Relaxed surfaces of Ga3Cu5I2Te6 (I-43m)

Miller indices refer to the conventional cell with roughly a = 12.0 Å. A slab's termination, or an adsorbate's site, needn't be the most stable one. Unless it was free, the lattice is the bulk crystal's, which may come from another functional.

A (110) slab (20 Cu, 12 Ga, 8 I and 24 Te atoms), relaxed in r2SCAN+rVV10 with the first 32 atoms held:
64
Lattice="10.3784 0 0 -3.4595 9.7848 0 0 0 29.1807" pbc="T T F"
Cu 8.581 1.271 11.366
Te 2.555 3.613 11.403
Ga 5.189 3.669 11.448
Ga 1.73 6.116 11.448
Cu -1.662 8.514 11.366
Te 6.057 1.182 11.52
Te -0.905 6.105 11.52
I 6.081 8.6 11.514
I 2.514 0 13.567
Cu 5.121 0 13.567
I -0.838 2.37 13.567
Cu 1.797 2.542 13.567
Cu -1.707 4.828 13.567
Te 6.131 4.923 13.567
Cu 5.122 7.243 13.567
Te 2.598 7.421 13.567
Te 6.057 1.182 15.614
Te -0.905 6.105 15.614
I 6.081 8.6 15.619
Te 2.555 3.613 15.73
Ga 5.189 3.669 15.685
Ga 1.73 6.116 15.685
Cu 8.581 1.271 15.768
Cu -1.662 8.514 15.768
Cu 5.212 7.371 17.748
Ga 5.189 0 17.804
Te 2.555 0.067 17.777
Te -0.788 2.431 17.777
Ga -1.73 4.892 17.804
Te 6.014 4.96 17.83
Te 2.671 7.323 17.83
Cu 1.752 2.478 17.859
I 2.655 3.755 6.925
Te 6.009 8.498 6.91
Te 5.981 1.061 7.072
Te -0.994 5.993 7.072
Cu 5.035 3.25 7.805
Cu 1.386 5.831 7.805
Ga 8.348 0.726 8.089
Ga -2.098 8.112 8.089
Cu 1.888 2.67 9.151
Cu 5.32 7.524 9.218
Ga 8.635 4.866 9.343
Te 5.999 4.995 9.308
Te 2.71 7.321 9.308
Ga 1.71 9.763 9.343
Te 2.549 0.189 9.414
Te -0.671 2.466 9.414
Te 6.045 8.549 19.811
Cu 5.288 3.661 19.904
Cu 1.689 6.206 19.904
Te 6.03 1.226 19.96
Ga 8.698 1.285 20.025
I 2.637 3.73 19.984
Te -0.854 6.094 19.96
Ga -1.688 8.629 20.025
Cu 8.388 4.448 21.45
Cu 4.947 6.996 21.386
Cu 1.398 9.391 21.45
Cu 1.419 2.007 21.463
Te 9.43 2.327 22.235
I 5.965 4.813 22.16
I 2.549 7.228 22.16
Te -0.949 9.667 22.235

A (100) slab (20 Cu, 12 Ga, 8 I and 24 Te atoms), relaxed in r2SCAN+rVV10:
64
Lattice="11.9839 0 0 0 11.9839 0 0 0 26.3427" pbc="T T F"
Ga 1.77 7.221 7.75
Cu 11.881 -0.001 8.38
Te 1.538 4.243 8.38
Te 10.373 7.636 8.408
Te 4.693 1.298 8.522
Te 10.194 1.712 8.522
Te 7.229 10.667 8.503
Te 1.655 10.347 8.598
I 7.399 4.56 8.702
I 4.546 7.419 8.699
Cu 3.731 3.513 9.272
Cu 8.194 8.456 9.259
Cu 2.794 5.856 9.968
Cu 9.059 6.12 9.976
Ga 3.062 0.04 10.116
Ga 8.841 0.031 10.063
Cu 5.955 2.87 10.081
Ga 11.939 2.99 10.067
Ga 11.822 9.021 10.072
Cu 6.029 9.195 10.173
Te 1.491 7.479 11.543
Te 10.361 4.538 11.566
Te 1.511 1.533 11.679
Te 7.446 1.588 11.701
I 4.491 4.522 11.685
I 7.364 7.489 11.711
Te 4.438 10.424 11.731
Te 10.328 10.511 11.677
Cu 11.926 0.014 12.898
Cu 8.977 3.043 13.098
Ga 11.942 5.987 13.072
Cu 2.893 8.946 13.093
Ga 5.95 0.028 13.201
Cu 2.985 2.972 13.175
Cu 8.885 9.053 13.18
Cu 5.934 6.001 13.375
Te 10.43 7.575 14.542
I 10.483 1.493 14.589
Te 1.455 4.427 14.572
Te 7.503 4.482 14.595
Te 4.336 7.488 14.597
I 1.372 10.51 14.562
Te 4.369 1.477 14.707
Te 7.483 10.52 14.73
Cu 0.037 8.805 16.1
Ga 5.947 3.025 16.206
Cu 11.947 3.145 16.193
Ga 2.849 5.984 16.211
Ga 9.054 5.975 16.157
Ga 5.83 8.978 16.202
Cu 8.786 0.159 16.305
Cu 3.067 11.879 16.298
Cu 9.723 2.503 17.001
Cu 2.202 9.543 17.015
I 1.407 1.455 17.572
I 10.538 10.58 17.575
Te 7.647 7.652 17.676
Te 4.202 4.303 17.751
Te 10.685 4.717 17.752
Te 1.237 7.332 17.771
Te 7.53 1.772 17.893
Cu 5.889 6.016 17.894
Te 4.382 10.363 17.866
Ga 7.762 10.778 18.523

A (110) slab (20 Cu, 12 Ga, 8 I and 24 Te atoms), relaxed in r2SCAN+rVV10 with the first 32 atoms held:
64
Lattice="10.3784 0 0 -3.4595 9.7848 0 0 0 29.2478" pbc="T T F"
Te 2.671 0.03 11.433
Cu 1.662 2.351 11.433
Te -0.862 2.529 11.433
I 5.973 4.892 11.433
Cu 8.58 4.892 11.433
I 2.622 7.262 11.433
Cu 5.257 7.434 11.433
Cu 1.752 9.721 11.433
Te 6.014 1.212 13.48
I 2.622 3.707 13.485
Te -0.862 6.074 13.48
Ga 8.649 1.223 13.551
Cu 5.257 3.622 13.634
Cu 1.662 6.163 13.634
Te 6.014 8.505 13.596
Ga -1.73 8.562 13.551
Cu 1.752 2.478 15.614
Te 6.014 4.96 15.643
Te 2.671 7.323 15.643
Ga 5.189 0 15.67
Te 2.555 0.067 15.696
Te -0.788 2.431 15.696
Ga -1.73 4.892 15.67
Cu 5.212 7.371 15.725
Cu 8.581 1.271 17.705
Te 2.555 3.613 17.743
Cu -1.662 8.514 17.705
Ga 5.189 3.669 17.788
Ga 1.73 6.116 17.788
Te 6.057 1.182 17.859
Te -0.905 6.105 17.859
I 6.081 8.6 17.854
Te 5.958 4.837 6.847
Te 2.574 7.23 6.847
Te 9.507 2.391 7.154
Te -0.914 9.76 7.154
Cu 4.921 6.959 7.624
Ga 8.263 4.595 7.803
Ga 1.578 9.322 7.803
Cu 1.489 2.105 7.958
Cu 5.373 3.771 9.072
Cu 1.764 6.323 9.072
Ga 8.667 1.18 9.319
Te 5.989 8.469 9.28
Ga -1.777 8.565 9.319
Te 6.029 1.29 9.429
I 2.688 3.801 9.39
Te -0.793 6.114 9.429
I 2.553 0.019 19.874
I -0.834 2.414 19.874
Te 6.152 4.911 19.905
Cu 5.113 7.231 19.949
Te 2.579 7.437 19.905
Cu 5.241 0.124 20.047
Cu 1.832 2.591 19.973
Cu -1.63 4.983 20.047
Cu 8.187 0.821 21.325
Cu -1.955 7.992 21.325
Ga 4.946 3.198 21.451
Ga 1.367 5.73 21.451
I 6.009 8.499 22.062
Te 5.941 1.056 22.32
Te 2.5 3.536 22.251
Te -0.984 5.954 22.32

A (211) slab (30 Cu, 18 Ga, 12 I and 36 Te atoms), relaxed in r2SCAN+rVV10 with the first 40 atoms held:
96
Lattice="10.3784 0 0 0 16.9478 0 0 0 28.9573" pbc="T T F"
Te 9.517 6.427 11.943
Te 9.517 10.521 11.943
Te 9.474 2.047 11.974
Ga 1.73 2.118 11.985
Cu 1.662 6.273 12.032
Cu 1.662 10.675 12.032
Ga 1.73 14.829 11.985
Te 9.474 14.901 11.974
Cu 5.122 0 13.112
I 2.622 8.474 13.132
Cu 5.212 4.181 13.24
Te 2.671 4.263 13.193
Te 2.671 12.685 13.193
Cu 5.212 12.767 13.24
Te 2.598 0 13.29
Cu 5.257 8.474 13.303
Cu 8.716 2.201 14.383
Te 6.014 6.31 14.375
Ga 8.649 6.355 14.431
Te 6.014 10.637 14.375
Ga 8.649 10.592 14.431
Cu 8.716 14.747 14.383
I 6.081 2.053 14.469
I 6.081 14.895 14.469
Cu 1.752 8.474 15.59
Cu 1.662 0 15.654
I 9.433 0 15.654
Ga 1.73 4.237 15.654
Te 9.474 4.211 15.721
Te 9.59 8.474 15.684
Ga 1.73 12.711 15.654
Te 9.474 12.737 15.721
Te 2.598 2.047 16.836
Te 2.598 14.901 16.836
Cu 5.122 2.201 16.925
Te 2.555 6.427 16.866
Ga 5.189 6.355 16.877
Te 2.555 10.521 16.866
Ga 5.189 10.592 16.877
Cu 5.122 14.747 16.925
I 9.41 0.486 8.036
Te 9.286 7.689 8.145
Te 9.54 4.802 8.24
Te 9.145 12.786 8.194
Ga 5.569 14.781 8.656
Cu 1.105 13.029 8.963
Cu 9.938 15.067 9.03
Cu 1.433 4.386 9.114
Cu 1.284 16.896 9.058
Cu 0.948 8.537 9.207
Te 2.546 2.176 9.444
I 2.369 10.665 9.421
I 2.671 6.555 9.534
Te 2.655 14.873 9.541
Ga 5.057 2.026 10.223
Cu 4.77 10.756 10.302
Cu 5.027 6.428 10.37
Cu 9.002 8.458 10.523
Cu 8.797 16.92 10.567
Ga 8.808 4.246 10.702
Ga 8.541 12.673 10.691
Te 6.126 4.284 10.835
I 6.1 8.637 10.769
Te 5.93 12.883 10.817
Te 6.191 16.796 10.764
I 6.053 0.005 18.055
Te 6.12 4.219 18.074
Cu 8.653 4.427 18.13
Cu 8.608 8.487 18.077
Cu 8.633 12.593 18.127
Te 6.105 12.732 18.096
Cu 8.73 0.029 18.227
Te 6.051 8.482 18.167
Te 9.55 2.264 19.178
Te 9.547 14.736 19.177
Cu 1.822 6.274 19.31
Cu 2.06 10.676 19.346
Ga 1.86 2.148 19.397
I 9.565 6.461 19.425
I 9.656 10.555 19.386
Ga 1.855 14.844 19.392
Cu 7.436 9.568 20.174
I 2.633 8.453 20.544
Ga 5.189 4.425 20.576
Ga 5.185 12.587 20.589
Te 2.619 0.018 20.705
Cu 5.202 0.018 20.65
Te 2.549 4.288 20.724
Cu 5.238 8.446 20.663
Te 2.546 12.714 20.749
Ga 8.132 1.25 21.099
Ga 8.136 15.767 21.099
Te 6.237 6.416 21.763
Te 5.907 2.184 21.877
Te 5.92 14.806 21.89
Te 6.014 10.558 21.96

A (431) slab (50 Cu, 30 Ga, 20 I and 60 Te atoms), relaxed in r2SCAN+rVV10 with the first 64 atoms held:
160
Lattice="10.3784 0 0 3.4595 35.2797 0 0 0 25.6043" pbc="T T F"
Te 9.517 8.424 10.675
Ga 5.189 17.301 10.734
Te 2.555 17.36 10.693
Te 6.014 26.055 10.704
Ga 8.649 26.121 10.734
Cu 12.176 35.033 10.711
Cu 1.662 8.547 10.803
I 9.54 34.867 10.753
I 2.622 6.127 11.249
Cu 12.041 23.772 11.23
Cu 8.671 14.944 11.26
Cu 5.121 32.566 11.322
I 12.892 32.566 11.322
Cu 5.257 6.08 11.414
Te 6.131 14.918 11.351
Te 9.517 23.723 11.401
Te 6.014 3.704 11.843
Cu 5.257 21.305 11.84
Ga 8.649 3.732 11.909
Ga 1.73 12.551 11.909
Te 9.474 12.623 11.919
Cu 8.581 30.099 11.932
Te 6.057 30.271 11.89
I 2.622 21.424 11.964
Ga 1.73 1.357 12.497
Te 2.671 10.156 12.475
Cu 5.212 10.221 12.543
Ga 8.649 18.997 12.497
Te 9.59 27.846 12.49
Cu 12.131 27.754 12.512
Te 9.474 1.313 12.554
Te 6.014 19.003 12.569
Te 6.014 7.861 13.043
Te 6.057 34.205 13.025
Ga 8.649 7.802 13.084
Ga 1.73 16.622 13.084
Te 9.474 16.557 13.054
I 2.622 25.368 13.103
Cu 5.257 25.535 13.062
Cu 8.581 34.328 13.153
Cu 1.752 5.445 13.61
Cu 5.122 14.274 13.58
I 9.54 31.909 13.599
Te 9.59 5.419 13.701
I 5.973 23.068 13.672
Cu 8.58 23.068 13.672
Te 2.598 14.225 13.751
Cu 12.176 31.861 13.764
Cu 8.716 11.807 14.191
Te 9.517 20.773 14.24
Te 12.933 29.485 14.193
Te 2.555 3.125 14.269
Ga 5.189 3.053 14.26
I 6.081 11.926 14.314
Cu 12.041 20.6 14.283
Ga 5.189 29.513 14.26
Te 6.131 0.657 14.825
Ga 1.73 9.498 14.847
Te 2.671 18.348 14.84
Ga 8.649 27.138 14.847
Cu 8.671 0.723 14.893
Te 9.474 9.505 14.919
Cu 5.212 18.256 14.863
Te 6.014 27.094 14.904
Te 12.584 31.737 6.914
I 2.435 4.9 7.098
Te 5.922 14.13 7.112
Te 9.498 22.488 7.089
Te 5.899 2.413 7.526
Te 9.39 11.388 7.619
Ga 12.061 27.298 7.641
Te 2.556 20.237 7.671
Te 5.904 29.079 7.744
Cu 8.207 13.582 7.818
Ga 4.349 31.132 7.932
Cu 4.754 4.546 7.996
Ga 11.884 22.577 7.958
Te 9.283 0.11 8.203
Te 5.9 17.728 8.195
I 2.456 8.973 8.274
Te 9.32 26.738 8.315
Cu 1.345 11.249 8.429
Ga 8.217 2.466 8.483
Ga 4.989 20.128 8.488
Cu 8.257 28.965 8.568
I 9.547 15.628 8.791
I 5.864 6.73 8.86
Te 5.943 33.124 8.898
Cu 8.25 17.868 8.985
Te 2.49 24.669 8.957
Ga 1.298 0.118 9.088
Cu 4.818 9.088 9.084
Cu 12.457 30.765 9.235
Ga 5.276 13.311 9.413
Cu 4.869 24.299 9.386
Cu 1.752 4.338 9.489
Te 9.539 4.438 9.539
Te 2.593 13.133 9.489
Ga 8.733 22.069 9.503
Cu 8.248 6.569 9.619
Cu 1.569 15.38 9.576
Te 6.075 22.16 9.592
I 9.627 30.849 9.593
Cu 8.254 32.942 9.748
Cu 5.297 2.1 9.981
Ga 8.685 10.903 10.032
Te 2.678 2.054 10.147
Te 9.59 19.635 10.124
Cu 12.165 19.737 10.09
Te 6.035 10.89 10.236
Ga 5.098 28.459 10.163
Te 12.885 28.458 10.192
Te 12.945 33.661 15.338
Te 2.613 7.018 15.382
I 6.126 15.891 15.36
Te 9.467 24.667 15.431
Ga 5.222 33.595 15.45
Ga 5.279 7.206 15.493
Cu 8.88 15.943 15.502
Cu 12.16 24.793 15.563
I 2.876 22.298 15.894
Cu 8.67 4.75 15.984
I 9.616 13.458 16.036
Te 6.26 31.228 15.993
Te 5.998 4.689 16.131
Cu 8.887 31.182 16.061
Cu 2.192 13.492 16.157
Cu 5.654 22.359 16.34
Ga 12.048 28.58 16.536
Cu 1.821 2.426 16.607
Cu 5.046 10.948 16.59
Ga 8.581 19.88 16.552
I 9.529 2.373 16.699
Te 6.019 19.864 16.704
Te 9.431 28.799 16.726
Cu 3.568 4.381 16.781
Cu 8.304 8.292 16.757
Te 2.522 11.053 16.764
Cu 7.297 14.108 16.826
Ga 11.893 17.022 16.783
Cu 11.053 22.988 16.844
Cu 4.822 26.054 16.808
Ga 8.365 34.855 16.771
Cu 4.809 14.579 17.169
Ga 7.904 23.431 17.185
Cu 1.533 5.783 17.257
Ga 11.843 32.371 17.255
Te 2.462 0.002 17.362
Te 5.957 8.713 17.432
Te 9.452 17.521 17.416
Te 12.83 26.338 17.467
Cu 4.462 30.692 17.513
I 9.49 6.338 17.897
Te 9.416 32.851 17.98
Te 2.568 15.132 18.077
Te 5.728 24.172 18.148
Te 9.484 21.712 18.286
I 6.01 12.699 18.452
Te 12.701 30.362 18.569
I 2.258 3.868 18.837

A (321) slab (40 Cu, 24 Ga, 16 I and 48 Te atoms), relaxed in r2SCAN+rVV10 with the first 48 atoms held:
128
Lattice="10.3784 0 0 -3.4595 25.8882 0 0 0 26.428" pbc="T T F"
Ga 1.73 0.925 11.218
Te 9.474 0.857 11.194
I 5.973 7.397 11.218
Cu 8.58 7.397 11.218
Te 2.555 13.835 11.154
Ga 5.189 13.869 11.218
Te -0.788 20.318 11.198
Cu 1.752 20.389 11.26
Cu 1.662 24.519 11.925
Te 9.517 5.163 11.992
Ga 8.649 11.557 12.019
Ga 5.189 18.029 12.019
Te 2.555 18.084 11.972
Cu 1.662 4.995 12.05
Te 6.014 11.519 12.08
Te -0.862 24.486 12.1
Cu 5.212 2.713 12.841
Te 2.671 2.802 12.81
Te -0.862 9.184 12.766
Cu -1.707 15.73 12.757
Te 6.131 15.712 12.85
Cu 5.257 22.118 12.757
Cu 1.662 9.318 12.882
I 2.622 22.248 12.87
I 2.622 6.949 13.546
I 6.081 0.39 13.645
Cu 8.716 0.553 13.589
Ga 1.73 13.406 13.62
Te -0.905 13.479 13.623
Ga -1.73 19.878 13.62
Cu 5.257 6.916 13.714
Te 6.014 19.892 13.691
Te 6.014 4.589 14.357
Ga 8.649 4.623 14.421
Te 2.671 11.072 14.401
Te -0.905 17.499 14.397
Ga 1.73 17.567 14.421
Cu -1.798 24.039 14.421
I 5.973 24.039 14.421
Cu 5.212 11.144 14.463
Cu 5.122 15.274 15.128
Ga 1.73 2.311 15.222
Te 6.014 8.838 15.175
Ga 8.649 8.784 15.222
Te -0.862 21.805 15.195
Te 9.474 2.273 15.283
Te 2.598 15.24 15.303
Cu 1.662 21.637 15.253
Te 5.725 6.201 6.938
Te 2.333 12.433 6.93
I -1.126 18.941 7.048
I 6.04 25.355 6.995
Te 5.742 9.982 7.731
I 2.321 16.596 7.848
Te 9.31 3.578 7.943
Ga 4.596 12.33 7.864
Te -0.953 23.044 7.946
Ga 5.415 1.783 8.037
Ga 7.891 5.74 8
Cu 1.149 18.834 8.043
Cu -2.007 25.327 7.953
Te 5.966 14.421 8.745
Cu 4.644 16.572 8.747
Te 2.581 1.497 8.82
Cu 1.271 3.634 8.757
Te -0.959 7.806 8.759
Ga 8.052 10.004 8.833
Te 2.477 20.83 8.771
Ga 1.45 23.265 8.836
Cu 5.57 5.482 9.343
Cu 1.954 12.063 9.391
Cu 8.35 14.101 9.437
Cu 5.222 25.107 9.401
Cu -1.675 18.631 9.526
Ga 4.931 20.754 9.549
I 2.668 5.58 9.633
Te -0.762 11.968 9.579
Te 6.094 18.437 9.554
Cu 1.352 7.73 9.675
Te 2.686 25.263 9.685
Cu 5.458 9.797 10.265
I -0.844 16.196 10.306
Ga 8.579 3.221 10.445
Cu 1.894 16.183 10.41
Ga -1.736 22.654 10.421
Te 5.98 3.246 10.476
I 2.675 9.73 10.468
Te 5.994 22.884 10.455
Cu 1.777 6.584 15.995
Cu -1.587 12.961 16.005
Te 2.69 19.43 16.013
Te -0.914 25.799 16.037
Cu 5.224 0.078 16.133
Te -0.78 6.462 16.06
I 6.128 13.013 16.07
Cu 5.28 19.485 16.115
Te 2.648 4.274 16.684
I 2.86 23.492 16.696
Te -0.765 10.683 16.761
I 6.235 17.084 16.781
Ga 5.362 4.089 16.906
Cu -1.342 17.18 16.894
Ga 1.942 10.694 16.951
Cu 5.635 23.672 17.13
Cu 4.033 16.011 17.453
Cu 8.509 1.947 17.608
Ga -1.801 21.204 17.597
Cu 0.687 24.306 17.614
Te 2.529 8.27 17.707
Ga 5.162 8.332 17.671
I -0.822 14.764 17.691
Cu 1.829 14.811 17.735
Te 5.975 1.782 17.836
Te 6.015 21.239 17.779
Ga -2.494 24.786 17.918
Cu 8.272 5.603 17.992
Cu 4.951 11.87 18.086
Ga 1.454 18.357 18.065
Cu 0.939 3.883 18.328
Cu 7.919 10.326 18.445
Te 5.896 5.987 18.629
Te 2.589 12.535 18.616
Te -0.957 18.936 18.683
Te 5.694 25.645 18.732
Te -0.897 23.18 19.161
Te 2.632 16.613 19.437
I 9.249 3.799 19.554
Te 5.815 10.025 19.55

A (332) slab (50 Cu, 30 Ga, 20 I and 60 Te atoms), relaxed in r2SCAN+rVV10 with the first 56 atoms held:
160
Lattice="16.9478 0 0 0 19.8731 0 0 0 27.0748" pbc="T T F"
Cu 0 9.831 11.561
Cu 4.181 9.972 11.628
Cu 12.767 9.972 11.628
Te 8.474 14.986 11.6
Cu 8.474 10.042 11.661
I 0 14.835 11.651
Te 4.211 14.903 11.689
Te 12.737 14.903 11.689
Ga 2.118 6.323 12.25
Ga 14.829 6.323 12.25
Te 6.31 11.229 12.221
Te 10.637 11.229 12.221
Cu 6.273 6.288 12.325
Cu 10.675 6.288 12.325
I 2.053 11.334 12.27
I 14.895 11.334 12.27
Cu 0 2.698 12.822
Te 4.263 7.737 12.838
I 8.474 7.664 12.809
Te 12.685 7.737 12.838
Ga 4.237 2.71 12.889
Cu 8.474 2.651 12.922
Ga 12.711 2.71 12.889
Te 0 7.721 12.959
Te 2.047 4.025 13.538
Te 6.427 4.047 13.49
Te 10.521 4.047 13.49
Te 14.901 4.025 13.538
Ga 2.118 18.97 13.527
Cu 6.273 19.005 13.453
Cu 10.675 19.005 13.453
Ga 14.829 18.97 13.527
Cu 8.474 15.251 14.116
I 8.474 0.381 14.206
Te 0 0.533 14.155
Te 4.263 0.45 14.244
Te 12.685 0.45 14.244
Cu 4.293 15.392 14.183
Cu 12.655 15.392 14.183
Cu 0 15.462 14.216
Ga 6.355 11.743 14.805
Ga 10.592 11.743 14.805
Te 2.164 16.649 14.776
Te 14.784 16.649 14.776
I 6.421 16.754 14.825
I 10.526 16.754 14.825
Cu 2.201 11.708 14.88
Cu 14.747 11.708 14.88
Ga 4.237 8.13 15.444
Cu 8.474 8.118 15.377
Ga 12.711 8.13 15.444
I 0 13.084 15.364
Te 4.211 13.157 15.393
Te 12.737 13.157 15.393
Cu 0 8.071 15.477
Te 8.474 13.141 15.514
Ga 4.338 11.825 6.765
Ga 12.61 11.825 6.765
I 8.474 16.945 7.604
Te 0 17.044 7.615
Te 4.223 17.094 7.741
Te 12.725 17.094 7.741
Ga 2.118 15.613 7.914
Ga 14.83 15.613 7.914
Cu 6.278 15.663 7.914
Cu 10.67 15.663 7.914
Cu 8.474 12.094 8.43
Cu 0 12.218 8.369
Te 2.262 13.13 8.377
Te 14.686 13.13 8.377
Te 6.285 13.199 8.35
Te 10.663 13.199 8.35
I 8.474 9.578 8.961
Te 0 9.756 8.957
Te 4.256 9.851 9.025
Te 12.692 9.851 9.025
Ga 6.411 0.734 9.099
Ga 10.537 0.734 9.099
Ga 2.204 8.408 9.182
Ga 14.744 8.408 9.182
Cu 6.234 8.449 9.373
Cu 10.714 8.449 9.373
Te 2.196 5.857 9.599
Te 14.752 5.857 9.599
I 6.458 5.953 9.593
I 10.49 5.953 9.593
Cu 4.341 4.637 9.838
Cu 12.607 4.637 9.838
Cu 0 4.731 9.757
Cu 8.474 4.444 10.002
I 0 2.228 10.098
Cu 0 17.037 10.21
Cu 8.474 17.131 10.242
Cu 2.212 0.956 10.346
Cu 14.736 0.956 10.346
Te 4.322 2.228 10.297
Te 12.626 2.228 10.297
Te 8.474 2.05 10.41
Ga 4.34 17.202 10.401
Ga 12.608 17.202 10.401
Cu 2.204 13.585 10.889
Ga 6.348 13.554 10.948
Ga 10.599 13.554 10.948
Cu 14.744 13.585 10.889
Te 2.038 18.435 10.944
Te 14.91 18.435 10.944
Te 6.471 18.538 10.99
Te 10.477 18.538 10.99
Te 2.056 9.479 16.032
Te 14.892 9.479 16.032
Cu 2.196 4.456 16.052
Cu 14.751 4.456 16.052
Te 6.425 9.448 16.097
Te 10.523 9.448 16.097
Ga 6.356 4.333 16.153
Ga 10.592 4.333 16.153
Te 8.474 5.886 16.629
Cu 0 0.776 16.71
I 0 5.756 16.745
Cu 4.251 0.893 16.778
Cu 12.697 0.893 16.778
Cu 8.474 1.034 16.807
Te 4.213 5.832 16.763
Te 12.735 5.832 16.763
I 2.086 2.236 17.382
I 14.862 2.236 17.382
Ga 2.145 17.237 17.376
Cu 6.248 17.181 17.446
Cu 10.7 17.181 17.446
Ga 14.802 17.237 17.376
Te 6.332 2.169 17.526
Te 10.616 2.169 17.526
I 8.474 18.52 17.944
Cu 0 13.676 17.966
Ga 4.287 13.665 18.015
Cu 8.474 13.667 18.042
Ga 12.661 13.665 18.015
Te 4.262 18.581 18.1
Te 12.686 18.581 18.1
Te 0 18.566 18.154
Cu 6.246 10.11 18.576
Cu 10.702 10.11 18.576
Ga 2.126 10.07 18.665
Ga 14.822 10.07 18.665
Te 2.089 14.961 18.7
Te 6.411 15.011 18.718
Te 10.537 15.011 18.718
Te 14.858 14.961 18.7
Cu 8.474 7.04 18.816
Cu 4.21 7.107 18.914
Cu 12.738 7.107 18.914
Cu 0 7.155 18.89
I 8.474 11.361 19.238
Te 0 11.501 19.296
Te 4.252 11.441 19.413
Te 12.696 11.441 19.413
Te 2.113 7.861 20.025
I 6.388 7.856 19.991
I 10.56 7.856 19.991
Te 14.835 7.861 20.025

A (321) slab (40 Cu, 24 Ga, 16 I and 48 Te atoms), relaxed in r2SCAN+rVV10 with the first 48 atoms held:
128
Lattice="10.3784 0 0 -3.4595 25.8882 0 0 0 26.4347" pbc="T T F"
I 2.622 6.949 11.132
I 6.081 0.39 11.232
Cu 8.716 0.553 11.175
Ga 1.73 13.406 11.207
Te -0.905 13.479 11.209
Ga -1.73 19.878 11.207
Cu 5.257 6.916 11.301
Te 6.014 19.892 11.278
Te 6.014 4.589 11.944
Ga 8.649 4.623 12.007
Te 2.671 11.072 11.988
Cu 5.212 11.144 12.049
Te -0.905 17.499 11.983
Ga 1.73 17.567 12.007
Cu -1.798 24.039 12.007
I 5.973 24.039 12.007
Cu 5.122 15.274 12.714
Ga 1.73 2.311 12.808
Te 6.014 8.838 12.761
Ga 8.649 8.784 12.808
Cu 1.662 21.637 12.839
Te -0.862 21.805 12.781
Te 9.474 2.273 12.869
Te 2.598 15.24 12.889
Cu 1.752 6.484 13.546
Cu -1.662 12.872 13.546
Te -0.788 6.466 13.639
Te 2.671 19.445 13.599
Cu 5.212 19.355 13.63
Te -0.862 25.826 13.555
Cu 5.122 0.072 13.671
I 6.081 13.002 13.659
I 2.622 23.591 14.335
Te 2.555 4.233 14.412
Ga 5.189 4.161 14.41
Ga 1.73 10.633 14.41
I 6.081 17.033 14.434
Cu -1.662 17.195 14.378
Te -0.905 10.646 14.48
Cu 5.257 23.559 14.503
Te 6.014 21.232 15.146
Te 6.131 1.826 15.19
Te 2.555 8.253 15.186
Ga 5.189 8.321 15.21
I -0.946 14.793 15.21
Cu 1.662 14.793 15.21
Ga -1.73 21.265 15.21
Cu 8.671 1.898 15.252
Te -0.963 12.039 7.028
Te 5.854 18.419 6.988
Te 2.356 25.422 7.011
I 2.454 5.282 7.087
Te 5.68 22.506 7.629
Te 5.898 2.887 7.75
I -0.88 16.183 7.772
Cu -2.214 18.36 7.847
Cu 4.518 24.696 7.817
I 2.486 9.461 7.851
Cu 1.317 11.709 7.883
Cu 4.718 5.064 8.128
Te 9.398 0.724 8.675
I 5.922 7.288 8.689
Te 2.517 13.796 8.676
Cu 1.466 16.071 8.677
Te -0.949 20.364 8.736
Ga 8.192 3.054 8.762
Cu 4.794 9.624 8.76
Ga -2.499 22.535 8.85
Cu 2.089 24.575 9.293
Ga 8.806 11.633 9.409
Ga 5.004 13.819 9.442
Ga 5.263 18.118 9.393
Cu 1.796 5 9.547
Cu 8.318 7.251 9.456
Cu 1.42 20.357 9.53
Ga 1.435 0.734 9.565
Te 9.569 5.099 9.574
Te 2.557 18.124 9.58
Te -0.785 24.378 9.623
Te 6.102 11.504 9.677
Cu 5.522 22.137 10.138
Cu 5.385 2.791 10.242
Cu -1.595 15.744 10.247
Te 2.739 2.796 10.413
Te -0.846 9.218 10.358
Cu 1.713 9.359 10.366
Te 6.207 15.828 10.484
I 2.712 22.309 10.455
Te 6.094 25.492 15.916
Te 6.083 5.996 15.991
Cu 8.646 6.007 15.997
Te 2.626 12.517 16.007
Ga 1.828 18.98 16.042
Cu 5.16 12.274 16.121
Te -0.843 18.898 16.056
Ga -1.594 25.498 16.084
Te -0.579 23.113 16.739
Cu 2.012 3.594 16.798
I 9.628 3.689 16.874
Te 6.1 10.049 16.925
Cu 8.685 10.163 16.886
Te 2.524 16.563 16.916
Cu 2.082 23.171 16.924
Cu 5.898 16.638 16.993
Cu 1.77 7.98 17.626
I 6.125 14.177 17.649
Ga 5.258 20.577 17.612
Ga 5.225 1.67 17.687
I -0.866 7.772 17.674
Te 2.626 20.805 17.726
Te 2.577 1.373 17.85
Cu 7.411 4.63 17.817
Cu -1.502 14.376 17.767
Ga 0.194 16.323 17.899
Ga 4.854 24.446 17.925
Ga 1.457 11.309 18.06
Cu -1.857 17.785 18.061
Cu -2.401 22.796 18.291
I 2.476 5.543 18.418
Cu 5.088 5.687 18.358
Te -0.929 11.953 18.557
Te 2.499 25.099 18.568
Ga 4.905 8.137 18.703
Te 6.144 18.419 18.7
Te 5.943 3.46 19.433
Te 5.841 22.564 19.385
Te 2.618 9.526 19.472
Te -1.297 15.998 19.813
